Relaxed structures from a DFT study of Zn on Ti's site in Ti (P63/mmc)

They can include metastable forms and reference structures, such as a clean host or a free molecule. Learned potentials proposed many of the starting structures, and made any amorphous part.

A periodic cell (Ti95Zn), relaxed in PBEsol:
96
Lattice="11.6032 0 0 -5.8016 10.0487 0 0 0 13.7671" pbc="T T T"
Zn 0.003 1.675 1.142
Ti 2.874 1.712 1.143
Ti 5.806 1.681 1.142
Ti 8.737 1.712 1.142
Ti -1.463 4.143 1.142
Ti 1.47 4.143 1.142
Ti 4.357 4.19 1.142
Ti 7.254 4.19 1.142
Ti -2.901 6.699 1.143
Ti 0.004 6.682 1.143
Ti 2.908 6.698 1.143
Ti 5.805 6.698 1.142
Ti -4.395 9.221 1.142
Ti -1.462 9.221 1.142
Ti 1.468 9.222 1.143
Ti 4.401 9.222 1.143
Ti 1.435 0.848 3.42
Ti 4.346 0.839 3.429
Ti 7.267 0.841 3.429
Ti 10.174 0.85 3.421
Ti 0.004 3.331 3.421
Ti 5.804 3.357 3.44
Ti -1.443 5.853 3.429
Ti 1.45 5.853 3.429
Ti 4.36 5.86 3.44
Ti 7.249 5.859 3.44
Ti -2.904 8.385 3.43
Ti 0.002 8.374 3.423
Ti 2.91 8.384 3.429
Ti 2.925 3.363 3.459
Ti 8.685 3.362 3.458
Ti 5.805 8.35 3.458
Ti 0.004 1.677 5.686
Ti 2.899 1.67 5.727
Ti 5.805 1.676 5.723
Ti 8.713 1.67 5.728
Ti -1.439 4.186 5.727
Ti 1.446 4.186 5.729
Ti 4.356 4.189 5.738
Ti 7.254 4.189 5.738
Ti -2.896 6.701 5.722
Ti 0.004 6.7 5.726
Ti 2.904 6.702 5.723
Ti 5.806 6.699 5.738
Ti -4.346 9.221 5.729
Ti -1.446 9.212 5.727
Ti 1.453 9.213 5.725
Ti 4.353 9.221 5.727
Ti 1.451 0.842 8.025
Ti 4.357 0.838 8.026
Ti 7.253 0.838 8.026
Ti 10.162 0.84 8.026
Ti 0.003 3.347 8.025
Ti 2.9 3.347 8.026
Ti 5.805 3.345 8.025
Ti 8.711 3.348 8.026
Ti -1.447 5.865 8.025
Ti 1.455 5.865 8.026
Ti 4.35 5.866 8.025
Ti 7.261 5.866 8.025
Ti -2.896 8.374 8.026
Ti 0.004 8.374 8.025
Ti 2.903 8.375 8.026
Ti 5.805 8.381 8.026
Ti 2.899 1.669 10.325
Ti 5.805 1.676 10.33
Ti 8.712 1.669 10.324
Ti -1.439 4.186 10.324
Ti 1.446 4.185 10.324
Ti 4.356 4.189 10.313
Ti 7.254 4.189 10.313
Ti -2.897 6.7 10.328
Ti 0.003 6.7 10.326
Ti 2.904 6.701 10.329
Ti 5.805 6.699 10.313
Ti -4.346 9.221 10.324
Ti -1.446 9.212 10.326
Ti 1.452 9.212 10.326
Ti 4.352 9.221 10.325
Ti 0.004 1.676 10.365
Ti 1.437 0.85 12.631
Ti 4.344 0.84 12.622
Ti 7.266 0.84 12.622
Ti 10.174 0.85 12.63
Ti 0.003 3.331 12.631
Ti 2.926 3.362 12.594
Ti 5.805 3.358 12.611
Ti 8.684 3.362 12.593
Ti -1.444 5.853 12.622
Ti 1.45 5.852 12.622
Ti 4.36 5.86 12.61
Ti 7.25 5.86 12.611
Ti -2.905 8.383 12.622
Ti 0.004 8.374 12.629
Ti 2.91 8.384 12.622
Ti 5.805 8.351 12.593
